Relaxed structures: Fm-3m Cs2PtCl6(100) on I4/mmm Ca4Sb2O(001)

2 cells of Cs2PtCl6(100) on 5 of Ca4Sb2O(001), with [010] along [2-10]; the film is strained by +3.0% and +3.0% in the plane and −2.8% along its normal. The learned potential PET-MAD placed the film on the substrate, for up to three pairs of terminations. DFT then relaxed up to 6 Å on each side of the interface, with the rest of the substrate held and the rest of the film rigid, and the same atoms of each slab alone.

The interface (60 Ca, 48 Cl, 16 Cs, 15 O, 8 Pt and 30 Sb atoms), relaxed in r2SCAN+rVV10:
177
Lattice="4.679 9.358 0 -9.358 4.679 0 0 0 57.6" pbc="T T F"
Ca 0 0 6.928
Ca -4.679 4.679 6.928
Ca 0 4.679 6.928
Ca -4.679 9.357 6.928
Ca 0 9.357 6.928
Sb -2.343 2.341 7.164
Sb -7.022 7.02 7.164
Sb -2.343 7.02 7.164
Sb 2.336 7.02 7.164
Sb -2.343 11.699 7.164
O -4.679 4.677 9.397
O 0 4.677 9.397
O -4.679 9.356 9.397
O 0 9.356 9.397
O 4.679 9.356 9.397
Ca -4.678 2.338 9.454
Ca 0.001 2.338 9.454
Ca -7.02 4.676 9.453
Ca -2.341 4.676 9.453
Ca 2.338 4.676 9.453
Ca -4.678 7.017 9.454
Ca 0.001 7.017 9.454
Ca -2.341 9.355 9.453
Ca 2.338 9.355 9.453
Ca -4.678 11.696 9.454
Sb -2.34 2.34 11.721
Sb -7.018 7.019 11.721
Sb -2.339 7.019 11.721
Sb 2.34 7.019 11.721
Sb -2.34 11.697 11.721
Ca 0 0 12.143
Ca -4.679 4.679 12.143
Ca 0 4.679 12.143
Ca -4.679 9.358 12.143
Ca 0 9.358 12.143
Ca -2.34 2.34 14.897
Ca -7.018 7.019 14.897
Ca -2.339 7.019 14.897
Ca 2.34 7.019 14.897
Ca -2.34 11.697 14.897
Sb 0 0 15.319
Sb -4.679 4.679 15.319
Sb 0 4.679 15.319
Sb -4.679 9.358 15.319
Sb 0 9.358 15.319
Ca -4.679 2.339 17.583
O -2.34 2.34 17.583
Ca 0 2.34 17.583
Ca -7.018 4.679 17.583
Ca -2.34 4.679 17.583
Ca 2.339 4.679 17.583
O -7.018 7.019 17.583
Ca -4.679 7.019 17.583
O -2.339 7.019 17.583
Ca 0 7.018 17.583
O 2.34 7.019 17.583
Ca -2.34 9.358 17.583
Ca 2.339 9.358 17.583
Ca -4.679 11.697 17.583
O -2.34 11.697 17.583
Sb 0 0 19.848
Sb -4.679 4.679 19.848
Sb 0 4.679 19.848
Sb -4.679 9.358 19.848
Sb 0 9.358 19.848
Ca -2.34 2.34 20.27
Ca -7.018 7.019 20.27
Ca -2.339 7.019 20.27
Ca 2.34 7.019 20.27
Ca -2.34 11.697 20.27
Ca 0 0 23.024
Ca -4.679 4.679 23.024
Ca 0 4.679 23.024
Ca -4.679 9.358 23.024
Ca 0 9.358 23.024
Sb -2.34 2.34 23.446
Sb -7.018 7.019 23.446
Sb -2.339 7.019 23.446
Sb 2.34 7.019 23.446
Sb -2.34 11.697 23.446
O 0.004 4.679 25.465
O -0.004 0.015 25.592
Ca -0.005 2.35 25.69
Ca -7.045 4.679 25.68
Ca -2.292 4.668 25.7
Ca 2.297 4.701 25.7
Ca -4.67 7.017 25.68
Ca -2.331 9.364 25.687
Ca -4.696 11.748 25.7
Ca 0.009 11.682 25.712
O -4.674 4.675 25.782
Ca 0.005 6.986 25.755
O -0.014 9.347 25.822
O -4.68 9.377 25.788
Ca 2.348 9.354 25.778
Sb -6.997 7.045 27.924
Sb -2.307 2.357 27.998
Sb -2.369 6.97 27.998
Sb -2.354 11.741 27.977
Sb 2.326 7.019 28.097
Ca -4.649 9.451 28.143
Ca -4.68 4.639 28.178
Ca -0.15 9.314 28.354
Ca -9.232 4.741 28.578
Ca 0.036 4.55 28.808
Cl 0.686 1.999 30.919
Cl -1.453 8.864 31.051
Cs -4.922 7.654 31.409
Cs 1.912 10.202 31.48
Pt 0.732 1.985 33.349
Cl 1.801 4.072 33.266
Cl -6.57 5.534 33.301
Cl -1.318 3.11 33.429
Cl 4.373 9.249 33.437
Cl -3.595 10.039 33.377
Cl -2.474 6.884 33.511
Pt -1.489 9.012 33.457
Cl -0.528 11.143 33.465
Cl 0.603 7.976 33.566
Cl 0.845 2.024 35.725
Cl -1.565 9.064 35.81
Cs -0.323 5.494 35.899
Cs -5.06 7.859 35.899
Cs -2.727 12.547 35.863
Cl -3.875 4.361 36.022
Cl 3.15 6.693 36.022
Cs 1.98 10.231 35.96
Cl -1.776 3.312 38.363
Pt -3.871 4.36 38.361
Cl 2.098 4.604 38.362
Cl -5.969 5.405 38.361
Cl -2.822 6.455 38.357
Pt 3.147 6.699 38.361
Cl 1.049 7.745 38.361
Cl 4.196 8.794 38.357
Cl -4.116 10.33 38.363
Cl -0.241 11.622 38.362
Cl -3.871 4.362 40.699
Cl 3.147 6.702 40.699
Cs -0.363 5.53 40.831
Cs -5.042 7.867 40.827
Cs 1.976 10.207 40.827
Cs -2.703 12.548 40.831
Cl 0.808 2.019 40.96
Cl -1.531 9.037 40.96
Pt 0.808 2.02 43.297
Cl -1.29 3.066 43.297
Cl 1.857 4.115 43.293
Cl -6.455 5.651 43.299
Cl -2.58 6.944 43.298
Cl 0.563 7.991 43.299
Pt -1.532 9.039 43.297
Cl 4.438 9.283 43.298
Cl -3.63 10.084 43.297
Cl -0.483 11.133 43.293
Cl 0.806 2.022 45.638
Cl -1.533 9.041 45.638
Cs -0.366 5.523 45.743
Cs -2.706 12.541 45.743
Cs -5.037 7.87 45.826
Cs 1.982 10.209 45.826
Cl -3.867 4.356 45.953
Cl 3.151 6.696 45.953
Cl -1.779 3.308 48.285
Pt -3.871 4.36 48.288
Cl 2.099 4.605 48.28
Cl -5.965 5.409 48.274
Cl -2.824 6.455 48.276
Pt 3.148 6.699 48.288
Cl 1.053 7.748 48.274
Cl 4.194 8.795 48.276
Cl -4.118 10.327 48.285
Cl -0.241 11.624 48.28
Cs -0.365 5.536 50.467
Cs -2.704 12.555 50.467
Cl -3.878 4.367 50.639
Cl 3.141 6.706 50.639

The strained slab of Fm-3m Cs2PtCl6(100) alone (48 Cl, 16 Cs and 8 Pt atoms), relaxed in r2SCAN+rVV10:
72
Lattice="4.679 9.358 0 -9.358 4.679 0 0 0 33.6" pbc="T T F"
Cl 0.808 2.04 7.012
Cl -1.532 9.059 7.012
Cs -5.041 7.889 7.189
Cs 1.978 10.228 7.189
Pt 0.809 2.038 9.356
Cl -1.281 3.088 9.372
Cl 1.853 4.131 9.372
Cl -6.458 5.668 9.37
Cl -2.574 6.963 9.37
Cl 0.561 8.007 9.37
Pt -1.53 9.056 9.356
Cl 4.444 9.303 9.37
Cl -3.621 10.106 9.372
Cl -0.486 11.15 9.372
Cl 0.811 2.037 11.691
Cl -1.528 9.056 11.691
Cs -0.359 5.547 11.812
Cs -2.699 12.566 11.812
Cs -5.04 7.887 11.885
Cs 1.979 10.226 11.885
Cl -3.869 4.378 11.994
Cl 3.149 6.718 11.994
Cl -1.774 3.333 14.334
Pt -3.869 4.381 14.332
Cl 2.101 4.625 14.333
Cl -5.967 5.426 14.332
Cl -2.82 6.476 14.328
Pt 3.15 6.72 14.332
Cl 1.052 7.766 14.332
Cl 4.199 8.815 14.328
Cl -4.113 10.351 14.334
Cl -0.238 11.643 14.333
Cl -3.869 4.383 16.67
Cl 3.15 6.723 16.67
Cs -0.361 5.551 16.802
Cs -5.04 7.888 16.798
Cs 1.979 10.228 16.798
Cs -2.7 12.569 16.802
Cl 0.811 2.04 16.931
Cl -1.529 9.058 16.931
Pt 0.81 2.041 19.268
Cl -1.288 3.087 19.268
Cl 1.859 4.136 19.264
Cl -6.453 5.672 19.27
Cl -2.578 6.965 19.269
Cl 0.566 8.012 19.27
Pt -1.529 9.06 19.268
Cl 4.44 9.304 19.269
Cl -3.627 10.105 19.268
Cl -0.48 11.155 19.264
Cl 0.809 2.043 21.609
Cl -1.531 9.062 21.609
Cs -0.364 5.544 21.714
Cs -2.703 12.562 21.714
Cs -5.034 7.891 21.797
Cs 1.984 10.23 21.797
Cl -3.865 4.378 21.924
Cl 3.154 6.717 21.924
Cl -5.963 5.43 24.245
Cl -2.822 6.476 24.247
Cl 1.056 7.769 24.245
Cl 4.197 8.816 24.247
Cl -1.776 3.33 24.256
Pt -3.868 4.381 24.259
Cl 2.101 4.626 24.251
Pt 3.15 6.721 24.259
Cl -4.116 10.348 24.256
Cl -0.238 11.645 24.251
Cs -0.363 5.557 26.437
Cs -2.702 12.576 26.437
Cl -3.875 4.388 26.61
Cl 3.143 6.727 26.61
